Relaxed structures from a DFT study of interstitial H near the interface of amorphous HfO2 on amorphous InGa3Zn2O8

They can include metastable forms and reference structures, such as a clean host or a free molecule. Learned potentials proposed many of the starting structures, and made any amorphous part.

A periodic cell (Ga30HHf40In10O160Zn20, net moment 1 μB), relaxed in HSE06:
261
Lattice="11 0 0 0 11 0 0 0 25.96" pbc="T T T"
O 6.25 8.358 0.035
Ga 0.847 4.83 0.165
O 0.641 1.333 0.362
O 4.308 0.004 0.65
Ga 1.826 9.347 0.57
O 4.281 5.712 0.681
O 0.533 8.049 0.787
H 3.326 5.566 0.87
O 10.292 5.824 0.933
Zn 4.82 1.925 1.012
O 3.461 8.435 0.957
In 9.748 2.419 1.081
O 7.711 9.949 1.302
O 1.883 5.523 1.63
Zn 7.303 0.836 1.692
O 7.101 5.771 1.786
Zn 7.076 7.939 1.783
In 9.784 9.817 1.809
O 1.03 10.372 1.924
Ga 1.423 1.288 2.106
Ga 4.503 9.782 2.073
O 3.174 2.03 2.166
O 6.319 2.529 2.197
Ga 0.529 6.767 2.217
O 0.604 3.027 2.347
O 9.021 7.757 2.303
O 9.345 0.87 2.494
Ga 8.894 5.642 2.524
O 8.989 3.749 2.569
Zn 2.601 3.82 2.727
Zn 5.911 4.41 2.706
In 3.453 6.883 2.792
O 5.242 8.091 2.945
O 5.763 0.011 2.981
O 1.657 7.89 3.151
O 4.16 4.926 3.42
O 3.322 10.158 3.441
O 10.62 5.814 3.527
Zn 4.049 0.989 3.691
Zn 7.805 2.732 3.72
Ga 1.485 9.697 3.743
Ga 0.08 4.04 3.834
O 10.34 9.643 3.939
O 1.197 0.772 4.064
O 8.212 6.101 4.291
Ga 6.791 10.714 4.44
In 10.127 0.768 4.533
In 9.173 7.944 4.481
O 1.816 4.148 4.573
O 7.255 8.972 4.678
O 6.517 3.736 4.793
Ga 5.658 8.017 4.761
O 8.043 1.041 4.944
O 10.163 2.971 5.024
O 3.243 6.776 4.987
O 3.731 1.98 5.249
Ga 3.322 4.962 5.241
Ga 7.217 5.246 5.525
O 1.623 9.331 5.598
O 5.878 6.484 5.678
O 5.911 0.224 5.967
In 1.947 1.279 6.016
Zn 5.134 2.942 6.092
Ga 2.743 8.037 6.165
O 4.585 8.697 6.283
O 9.773 7.899 6.459
O 10.83 0.338 6.564
Zn 0.043 9.327 6.732
Ga 7.471 1.073 6.802
Ga 10.457 3.404 6.795
O 4.099 4.503 6.852
Ga 4.754 10.378 7.093
O 7.929 5.182 7.229
O 1.082 2.68 7.292
O 10.528 5.15 7.302
O 3.05 0.017 7.389
Zn 5.636 7.2 7.418
O 6.355 2.366 7.501
O 9.117 2.324 7.593
Ga 9.124 6.614 7.61
O 2.027 7.478 7.759
O 8.344 10.745 7.788
Ga 9.944 0.643 8.222
O 7.4 7.64 8.207
Zn 0.911 5.918 8.296
O 5.806 10.422 8.579
In 7.71 3.618 8.669
O 0.409 9.843 8.689
Ga 4.208 4.654 8.789
Ga 7.452 9.405 8.846
O 4.54 6.648 8.895
Ga 2.22 10.35 8.905
Zn 1.767 2.654 9.024
Zn 5.468 1.549 9.144
O 3.777 2.858 9.16
O 10.196 6.907 9.217
Ga 2.852 7.396 9.476
O 6.021 4.628 9.576
O 2.368 5.465 9.606
O 3.473 9.185 9.593
O 1.963 0.785 9.983
Ga 10.725 8.701 10.024
O 9.901 1.003 10.057
O 7.175 2.051 10.052
O 8.944 9.322 10.129
In 6.317 6.639 10.197
O 8.86 4.166 10.45
O 6.42 8.832 10.468
O 1.341 7.843 10.617
Ga 9.55 5.876 10.678
Ga 4.872 9.893 10.689
O 4.859 0.71 10.766
O 1.094 3.152 10.753
Ga 8.288 0.936 11.004
Zn 0.488 0.461 11.146
In 3.34 1.989 11.201
O 8.139 6.861 11.174
Ga 1.828 4.797 11.402
Zn 7.211 3.477 11.534
O 3.524 4.016 11.688
O 10.969 5.339 11.694
Ga 7.945 8.809 11.674
O 5.078 6.676 11.873
O 0.091 9.613 11.86
In 10.258 3.144 12.013
O 7.683 10.687 12.204
O 4.531 9.387 12.401
O 8.334 2.105 12.49
Ga 4.712 5.059 12.523
Ga 1.132 8.046 12.501
O 10.989 1.308 12.836
O 2.106 6.333 12.83
O 2.82 0.961 12.925
O 6.208 4.109 12.969
Zn 5.69 8.058 13.193
O 1.292 3.744 13.327
O 10.592 7.418 13.418
O 7.593 8.25 13.364
Zn 10.378 10.424 13.465
Zn 3.445 10.229 13.63
O 9.716 4.189 13.807
Hf 0.246 5.527 13.863
Hf 7.414 0.801 14.079
Hf 1.573 1.973 14.087
O 2.108 8.623 14.065
O 4.29 5.239 14.371
Zn 8.918 7.475 14.523
O 5.734 2.018 14.709
Hf 3.172 6.919 14.704
O 8.916 10.68 14.728
Hf 5.726 4.008 15.033
O 4.913 7.934 14.971
O 0.506 10.759 15.072
O 8.482 2.129 15.329
O 6.118 10.611 15.271
O 1.652 5.676 15.362
O 3.044 2.454 15.494
O 3.289 10.585 15.531
O 7.315 5.048 15.586
O 10.069 5.942 15.611
O 0.427 2.165 15.757
Hf 9.123 4.086 15.794
Hf 9.943 0.837 16.102
Hf 4.602 0.978 16.106
Hf 1.568 9.443 16.144
O 7.948 7.883 16.154
Hf 6.159 8.85 16.423
O 2.698 7.663 16.597
O 10.988 8.099 16.715
O 5.411 3.939 17.028
O 10.947 4.097 17.046
Hf 1.828 2.974 17.145
Hf 0.666 6.188 17.069
O 5.476 7.173 17.546
O 10.083 10.372 17.504
O 5.94 1.185 17.614
O 8.434 4.265 17.711
Hf 9.125 8.48 17.74
Hf 6.838 5.609 17.794
O 9.521 1.82 17.883
O 3.494 1.856 17.878
O 4.936 9.693 17.927
O 7.475 9.674 17.906
O 2.156 10.062 17.894
O 2.164 4.818 18.002
Hf 3.671 8.073 18.425
O 1.05 1.756 18.549
O 8.227 6.831 18.68
Hf 5.275 2.824 18.785
Hf 10.043 3.635 18.89
O 10.741 5.747 18.903
O 1.646 7.499 18.987
Hf 6.388 10.909 19.209
Hf 10.048 0.402 19.253
Hf 2.652 0.482 19.299
O 6.078 4.749 19.422
O 10.116 8.416 19.548
O 3.83 6.447 19.661
O 6.9 2.08 19.796
Hf 1.764 5.606 19.905
O 4.612 0.914 19.985
O 3.249 9.399 20.092
O 8.338 10.784 20.119
O 0.76 10.764 20.159
O 0.718 3.881 20.308
O 8.851 4.509 20.27
O 4.173 3.428 20.395
Hf 9.441 6.489 20.437
O 9.858 2.064 20.452
Hf 0.952 8.752 20.501
O 6.122 9.723 20.935
O 2.347 1.583 21.12
Hf 4.73 5.314 21.146
Hf 7.582 3.256 21.273
O 0.391 6.775 21.258
O 8.032 7.659 21.335
Hf 0.548 2.28 21.518
O 2.643 5.578 21.724
Hf 8.08 9.604 21.803
Hf 4.208 1.97 21.945
Hf 4.349 9.028 21.86
O 10.243 9.469 21.92
O 6.614 4.896 21.99
O 5.269 7.156 22.045
O 2.263 8.424 22.14
O 6.215 2.126 22.494
O 9.112 5.713 22.486
O 4.213 10.944 22.517
O 4.227 3.94 22.828
O 8.679 2.804 22.919
Hf 7.221 6.651 22.97
O 0.453 3.457 23.116
Hf 1.608 6.747 23.053
O 0.424 0.916 23.231
O 7.185 8.677 23.501
O 8.647 10.732 23.485
Hf 10.639 10.136 23.724
Hf 9.639 4.359 23.861
O 0.299 8.189 23.943
O 3.166 1.721 24.005
O 4.262 8.926 24.019
Hf 7.112 2.171 24.385
O 3.099 6.348 24.357
O 0.292 5.777 24.493
O 5.757 5.924 24.548
Hf 1.265 2.176 24.647
Hf 3.923 10.879 24.559
O 6.085 0.29 24.677
Hf 4.151 4.43 24.687
O 8.438 6.547 24.777
O 8.02 3.906 25.042
O 1.955 10.277 24.971
Hf 7.486 9.922 25.144
Hf 4.581 7.473 25.336
O 5.425 2.987 25.37
O 2.325 3.838 25.437
Hf 10.173 7.342 25.379
O 10.664 3.481 25.513
O 9.591 9.395 25.491
O 8.235 1.279 25.87
Zn 7.175 5.399 25.881

A periodic cell (Ga60HHf80In20O320Zn40, charge +1), relaxed in HSE06:
521
Lattice="11 11 0 -11 11 0 0 0 25.96" pbc="T T T"
O -4.735 8.399 0.026
O 6.213 8.383 0.046
Ga 0.842 4.843 0.162
Ga 0.861 15.848 0.16
O 0.647 1.343 0.386
O 0.631 12.348 0.402
Ga -9.205 9.358 0.555
Ga 1.812 9.372 0.587
O 4.272 5.728 0.709
O -6.697 11.002 0.667
O 4.289 10.996 0.667
O 4.514 16.75 0.74
O 0.508 8.089 0.822
H 3.315 5.566 0.868
O -0.706 5.842 0.928
O -7.568 8.459 0.905
O -0.742 16.842 0.945
O 0.453 19.109 0.85
O 3.436 8.441 0.978
Zn -6.193 12.916 1.004
Zn 4.767 12.902 1
In -1.236 2.424 1.099
In -1.253 13.444 1.108
O -3.265 9.954 1.305
O 7.694 9.967 1.294
O 1.874 5.542 1.642
O 1.816 16.509 1.646
O -3.803 5.848 1.713
Zn -3.705 11.829 1.696
Zn 7.294 11.861 1.675
Zn -3.914 7.963 1.786
Zn 7.057 7.952 1.773
In -1.21 9.815 1.836
In 9.778 9.801 1.801
O -3.918 16.78 1.775
O -9.939 10.38 1.944
O 1.016 10.381 1.961
Ga -6.507 9.763 2.082
Ga 4.498 9.794 2.093
Ga -9.57 12.287 2.128
Ga 1.4 12.3 2.143
O 6.238 13.621 2.142
Zn 5.703 15.579 2.085
Ga 0.499 6.781 2.233
O -7.824 13.039 2.183
O 3.151 13.027 2.194
O -4.719 13.525 2.221
Ga 0.514 17.769 2.246
O -2.03 18.763 2.321
O 0.608 3.029 2.371
O -1.956 7.779 2.359
O 0.588 14.03 2.409
In 3.47 17.757 2.445
Ga -2.098 5.613 2.543
O 9.353 11.843 2.471
O -1.659 11.88 2.509
Ga -2.126 16.637 2.524
O -2.056 3.723 2.566
O -2.072 14.747 2.571
Zn -5.106 15.423 2.641
Zn 2.607 3.834 2.725
Zn 2.599 14.846 2.703
In 3.429 6.895 2.759
O -5.781 8.066 2.861
O 5.222 8.103 2.951
O -5.228 11.003 2.982
O 5.767 11.057 2.984
O 1.73 18.84 3.124
O 1.632 7.89 3.183
O 4.174 4.946 3.416
O 4.21 15.899 3.369
O -0.382 5.778 3.523
O -7.658 10.16 3.471
O 3.322 10.164 3.466
Zn 7.575 13.876 3.625
O -0.418 16.828 3.553
Ga -9.485 9.644 3.717
Zn -6.934 11.994 3.692
Zn 4.034 12.007 3.714
Zn -3.251 13.717 3.712
Ga 1.478 9.7 3.761
Ga 0.116 4.037 3.866
Ga 0.129 15.085 3.884
O -0.67 20.623 3.932
O -0.713 9.656 3.996
O -9.817 11.766 4.077
O 1.177 11.76 4.097
O -2.782 6.042 4.31
O -2.827 17.1 4.29
Ga 6.783 10.714 4.447
In -1.944 7.956 4.504
Ga -4.256 10.636 4.461
In -0.898 11.779 4.533
In 10.104 11.779 4.5
In -1.864 18.945 4.476
O 1.852 4.177 4.584
O 1.866 15.286 4.567
Ga -5.561 7.873 4.709
O -3.897 8.878 4.684
O 7.214 8.966 4.688
Ga 5.623 7.999 4.765
O -4.488 14.707 4.843
O -2.986 11.991 4.945
O 8.045 12.008 4.94
O 3.475 17.894 4.882
O -0.773 2.949 5.041
O 3.285 6.814 4.971
O -0.802 13.977 5.033
O 6.601 14.58 5.08
Ga 3.36 4.997 5.23
Ga 3.439 16.051 5.158
O 3.692 12.945 5.298
O -7.283 12.971 5.257
Ga -3.797 16.235 5.532
Ga -3.773 5.195 5.558
O 1.619 9.343 5.615
O 1.607 20.285 5.572
O -5.088 6.443 5.715
O 5.87 6.478 5.698
O -5.123 11.223 5.968
O 5.894 11.236 5.967
In 1.919 12.23 6.046
In -9.075 12.278 6.001
Zn -5.889 13.93 6.108
Ga 2.759 19.019 6.122
Ga 2.745 8.047 6.165
Zn 5.075 13.917 6.166
O -6.429 8.689 6.333
O 4.582 8.703 6.295
O -1.244 18.889 6.449
O -1.259 7.897 6.457
O -0.193 0.319 6.552
O -0.19 11.329 6.57
Zn 0.015 9.317 6.715
Zn 0.033 20.316 6.704
Ga -0.546 3.4 6.804
Ga -3.564 12.056 6.791
Ga 7.465 12.112 6.771
Ga -0.551 14.395 6.806
O 4.068 15.533 6.827
O 4.097 4.512 6.851
Ga -6.265 10.371 7.104
Ga 4.757 10.386 7.1
O -3.067 16.177 7.232
O 1.061 2.639 7.315
O -0.448 5.143 7.299
O -3.044 5.184 7.275
O 1.056 13.642 7.311
O -0.474 16.137 7.305
Zn -5.34 7.226 7.414
Zn 5.64 7.211 7.429
O -7.973 11.013 7.371
O 3.045 10.994 7.406
O -4.654 13.356 7.509
O -1.905 2.326 7.579
Ga -1.873 6.612 7.623
O -1.9 13.322 7.584
O 6.326 13.324 7.569
Ga -1.881 17.611 7.61
O 2.043 18.43 7.706
O 2.039 7.462 7.75
O -2.672 10.742 7.778
O 8.312 10.759 7.78
O -3.594 7.647 8.223
O 7.406 7.639 8.204
Ga -1.079 11.648 8.212
Ga 9.919 11.64 8.194
Zn 0.92 5.912 8.302
Zn 0.918 16.901 8.28
O -5.199 10.432 8.579
O 5.787 10.38 8.596
In -3.308 3.61 8.683
O 0.41 9.819 8.679
In -3.298 14.612 8.669
O 0.416 20.812 8.665
Ga 4.21 4.66 8.789
Ga 7.454 9.405 8.841
Ga 4.206 15.672 8.765
O -6.457 6.659 8.886
O 4.543 6.654 8.9
Ga -3.555 9.41 8.851
Ga -8.791 10.348 8.892
Ga 2.212 10.335 8.921
Zn 1.779 2.648 9.027
Zn 1.777 13.666 9.024
O 3.77 13.88 9.149
O -0.802 6.9 9.217
Zn 5.474 12.549 9.179
Zn -5.534 12.553 9.159
O -7.218 13.864 9.157
O -0.803 17.898 9.206
Ga 2.852 18.394 9.442
Ga 2.852 7.391 9.476
O 6.011 15.64 9.549
O 2.378 5.461 9.604
O -7.53 9.184 9.562
O 3.461 9.175 9.61
O -4.979 15.638 9.556
O 2.368 16.466 9.593
Ga -0.278 8.698 10.025
O -9.039 11.778 9.974
O 1.952 11.785 9.973
O -1.101 11.994 10.038
O 9.909 11.988 10.026
Ga -0.271 19.692 10.014
O -2.058 9.325 10.123
O 8.95 9.316 10.114
O -3.827 13.056 10.063
O 7.18 13.059 10.092
In -4.682 6.639 10.191
In 6.319 6.638 10.207
O -2.137 4.164 10.447
O -2.139 15.166 10.431
O -4.584 8.838 10.464
O 6.431 8.824 10.47
O 1.334 7.828 10.611
O 1.347 18.835 10.598
Ga -1.448 5.871 10.685
Ga -6.14 9.889 10.683
Ga 4.88 9.887 10.68
Ga -1.443 16.869 10.675
O 1.121 3.148 10.758
O -6.162 11.706 10.761
O 4.829 11.706 10.758
O 1.112 14.154 10.756
Ga -2.703 11.945 11.006
Ga 8.314 11.94 11.008
Zn -10.513 11.446 11.132
Zn 0.484 11.456 11.138
O -2.859 6.864 11.163
In -7.673 12.991 11.211
In 3.319 12.997 11.204
O -2.853 17.857 11.165
Ga 1.843 4.799 11.413
Ga 1.839 15.807 11.401
Zn -3.758 14.486 11.552
Zn 7.252 14.476 11.572
O 3.538 4.015 11.69
O -0.026 5.325 11.692
Ga -3.058 8.816 11.67
Ga 7.957 8.81 11.671
O 3.529 15.018 11.691
O -0.029 16.328 11.693
O 0.09 9.604 11.849
O 0.092 20.597 11.847
O -5.907 6.666 11.87
O 5.082 6.672 11.877
In -0.711 3.145 12.036
In -0.716 14.149 12.04
O -3.318 10.695 12.198
O 7.7 10.687 12.198
O -6.483 9.367 12.387
O 4.554 9.391 12.398
Ga 4.722 5.055 12.536
Ga 1.136 8.036 12.498
O -2.636 13.111 12.486
O 8.377 13.099 12.497
Ga 4.724 16.052 12.529
Ga 1.139 19.033 12.493
O 0.003 1.29 12.818
O 2.11 6.319 12.822
O -0.005 12.296 12.824
O 2.108 17.32 12.82
O -8.171 11.95 12.929
O 2.82 11.953 12.921
O -4.775 15.114 12.973
O 6.218 15.104 12.979
Zn -5.306 8.053 13.19
Zn 5.706 8.059 13.196
O 1.283 3.722 13.334
O 1.279 14.722 13.337
O -0.405 7.408 13.408
O 7.611 8.244 13.359
O -3.402 8.252 13.356
O -0.401 18.408 13.412
Zn -0.606 10.421 13.466
Zn 10.394 10.414 13.465
Zn -7.547 10.216 13.633
Zn 3.459 10.226 13.625
O -1.287 4.197 13.811
O -1.289 15.199 13.816
Hf 0.253 5.522 13.871
Hf 0.254 16.521 13.874
Hf 1.574 1.944 14.101
O 2.115 8.618 14.05
Hf -3.582 11.797 14.087
Hf 7.425 11.796 14.088
Hf 1.574 12.945 14.105
O 2.111 19.613 14.058
O 4.302 5.238 14.379
O 4.298 16.239 14.373
Zn -2.078 7.474 14.52
Zn -2.073 18.466 14.53
Hf 3.184 6.924 14.708
O -2.068 10.682 14.722
O 8.933 10.677 14.726
O -5.261 13.021 14.713
O 5.739 13.016 14.718
Hf 3.18 17.92 14.711
O -6.079 7.934 14.968
O 4.928 7.933 14.97
Hf -5.256 15.012 15.045
Hf 5.731 15.007 15.048
O -10.467 10.778 15.062
O 0.537 10.791 15.061
O -4.87 10.611 15.269
O 6.135 10.611 15.273
O -2.52 13.129 15.332
O 8.485 13.125 15.334
O 1.662 5.681 15.363
O 1.662 16.676 15.369
O -7.698 10.576 15.53
O 3.303 10.578 15.526
O -7.959 13.441 15.496
O 3.04 13.439 15.502
O -3.678 5.045 15.596
O -0.923 5.942 15.614
O -3.667 16.048 15.6
O -0.918 16.94 15.62
O 0.42 2.176 15.761
Hf -1.868 4.084 15.805
O 0.412 13.191 15.761
Hf -1.859 15.081 15.814
O -3.042 7.893 16.147
Hf -1.052 11.845 16.103
Hf 9.951 11.838 16.108
Hf -6.394 11.979 16.109
Hf 4.61 11.975 16.116
Hf -9.425 9.445 16.154
Hf 1.578 9.453 16.151
O -3.038 18.882 16.161
Hf -4.835 8.848 16.428
Hf 6.172 8.851 16.429
O 2.712 7.678 16.593
O 2.71 18.669 16.603
O 0 8.104 16.707
O -0.001 19.099 16.72
O -5.582 14.947 17.034
O 5.41 14.939 17.038
Hf 1.833 2.979 17.149
O -0.044 4.104 17.052
Hf 0.674 6.192 17.073
O -0.042 15.109 17.067
Hf 0.679 17.19 17.084
Hf 1.832 13.981 17.155
O -0.898 10.378 17.496
O 10.104 10.372 17.503
O -5.514 7.171 17.551
O 5.489 7.179 17.552
O -5.053 12.191 17.612
O 5.949 12.196 17.619
O -2.557 4.263 17.718
Hf -1.866 8.485 17.736
O -2.553 15.272 17.729
Hf -1.864 19.482 17.749
Hf -4.156 5.602 17.808
Hf -4.147 16.615 17.806
O -1.471 1.82 17.885
O -6.057 9.692 17.929
O -3.515 9.678 17.901
O 4.943 9.704 17.916
O 7.488 9.68 17.907
O -8.841 10.073 17.896
O 2.16 10.076 17.895
O -1.469 12.831 17.881
O -7.498 12.861 17.879
O 3.499 12.865 17.888
O 2.174 4.822 18.002
O 2.172 15.821 18.017
Hf -7.317 8.066 18.439
Hf 3.684 8.078 18.427
O 1.059 1.764 18.553
O 1.056 12.765 18.558
O -2.76 6.833 18.675
O -2.762 17.838 18.697
Hf -5.719 13.828 18.79
Hf 5.275 13.825 18.804
Hf -0.944 3.635 18.899
O -0.246 5.751 18.907
Hf -0.943 14.644 18.911
O -0.247 16.755 18.924
O 1.66 7.503 18.985
O 1.657 18.503 18.997
Hf -4.6 10.915 19.206
Hf 6.398 10.92 19.213
Hf -0.933 11.412 19.247
Hf 10.059 11.403 19.256
Hf -8.336 11.487 19.304
Hf 2.67 11.489 19.312
O -4.905 15.749 19.434
O 6.087 15.739 19.432
O -0.869 8.421 19.541
O -0.874 19.423 19.558
O 3.842 6.448 19.658
O 3.832 17.432 19.669
O -4.093 13.088 19.802
O 6.908 13.081 19.805
Hf 1.775 5.61 19.907
Hf 1.774 16.613 19.925
O -6.379 11.922 19.986
O 4.623 11.923 19.989
O -7.743 9.402 20.097
O 3.265 9.408 20.089
O -2.647 10.795 20.107
O 8.348 10.789 20.123
O -10.231 10.771 20.167
O 0.772 10.773 20.167
O 0.731 3.884 20.315
O -2.136 4.512 20.276
O 0.734 14.885 20.329
O -2.13 15.519 20.301
Hf -1.548 6.496 20.435
O -6.817 14.434 20.402
O 4.188 14.433 20.436
O -1.125 2.065 20.45
Hf 0.96 8.759 20.498
O -1.123 13.067 20.451
Hf -1.548 17.501 20.459
Hf 0.963 19.761 20.513
O -4.869 9.742 20.926
O 6.128 9.726 20.924
Hf 4.737 5.322 21.149
O -8.639 12.581 21.127
O 2.364 12.583 21.133
Hf 4.728 16.319 21.183
O 0.401 6.782 21.259
O -2.95 7.681 21.32
Hf -3.423 14.268 21.279
Hf 7.582 14.268 21.275
O 0.4 17.786 21.281
O -2.959 18.669 21.355
Hf 0.563 2.275 21.52
Hf 0.565 13.271 21.525
O 2.655 5.588 21.726
Hf -2.913 9.625 21.795
Hf 8.08 9.617 21.806
O 2.65 16.597 21.753
Hf -6.635 9.043 21.869
Hf 4.361 9.041 21.861
O -0.749 9.47 21.922
O -0.75 20.47 21.933
O -4.378 4.911 21.985
O -5.722 7.178 22.014
O 5.266 7.165 22.047
Hf -6.783 12.976 21.954
Hf 4.209 13 21.991
O -4.382 15.912 22.003
O 2.275 8.431 22.132
O 2.271 19.44 22.154
O -1.88 5.722 22.49
O -6.767 10.959 22.532
O 4.238 10.955 22.531
O -4.779 13.142 22.508
O 6.217 13.148 22.513
O -1.886 16.734 22.535
O -6.773 14.944 22.837
O -2.31 2.799 22.911
Hf -3.776 6.681 22.947
O -2.309 13.795 22.912
O 4.229 14.964 22.899
Hf 1.617 6.758 23.049
Hf -3.788 17.672 22.985
O 0.481 3.456 23.119
O 0.476 14.448 23.13
Hf 1.621 17.771 23.078
O 0.422 0.926 23.239
O 0.43 11.921 23.241
O -3.844 8.718 23.467
O 7.126 8.712 23.483
O -2.345 10.748 23.484
O 8.644 10.731 23.494
Hf -0.357 10.146 23.724
Hf -0.359 21.144 23.735
Hf -1.334 4.347 23.83
Hf -1.331 15.333 23.842
O 0.337 8.21 23.956
O -6.733 8.928 24.021
O 4.233 8.927 24.025
O -7.823 12.725 24.026
O 3.163 12.71 24.017
O 0.315 19.205 23.981
O 3.088 6.342 24.374
Hf -3.885 13.193 24.399
Hf 7.099 13.221 24.405
O 3.088 17.358 24.418
O 0.294 5.786 24.487
O -5.222 5.97 24.469
O 0.286 16.789 24.508
O 5.738 5.938 24.556
Hf -7.068 10.868 24.57
Hf 3.927 10.879 24.563
Hf 1.276 2.17 24.661
Hf 4.147 4.434 24.69
O -2.56 6.682 24.749
O -4.904 11.31 24.705
O 6.082 11.318 24.712
Hf 1.269 13.166 24.674
Hf 4.135 15.486 24.774
O -2.617 17.671 24.812
O -2.986 3.978 24.992
O -9.062 10.304 24.969
O 1.948 10.311 24.998
O -2.977 14.953 25.006
Hf -3.503 9.923 25.132
Hf 7.472 9.923 25.135
Hf 4.561 7.48 25.342
Hf -0.805 7.363 25.373
Hf -6.379 7.46 25.356
O -5.568 14.008 25.393
O 5.414 14.014 25.409
Hf -0.843 18.349 25.394
O -0.338 3.487 25.515
O 2.325 3.843 25.458
O -1.395 9.418 25.489
O -0.333 14.493 25.529
O 2.323 14.818 25.46
O -1.42 20.419 25.498
Zn -3.781 5.518 25.799
O -2.768 12.333 25.902
O 8.226 12.352 25.893
Zn -3.817 16.432 25.866
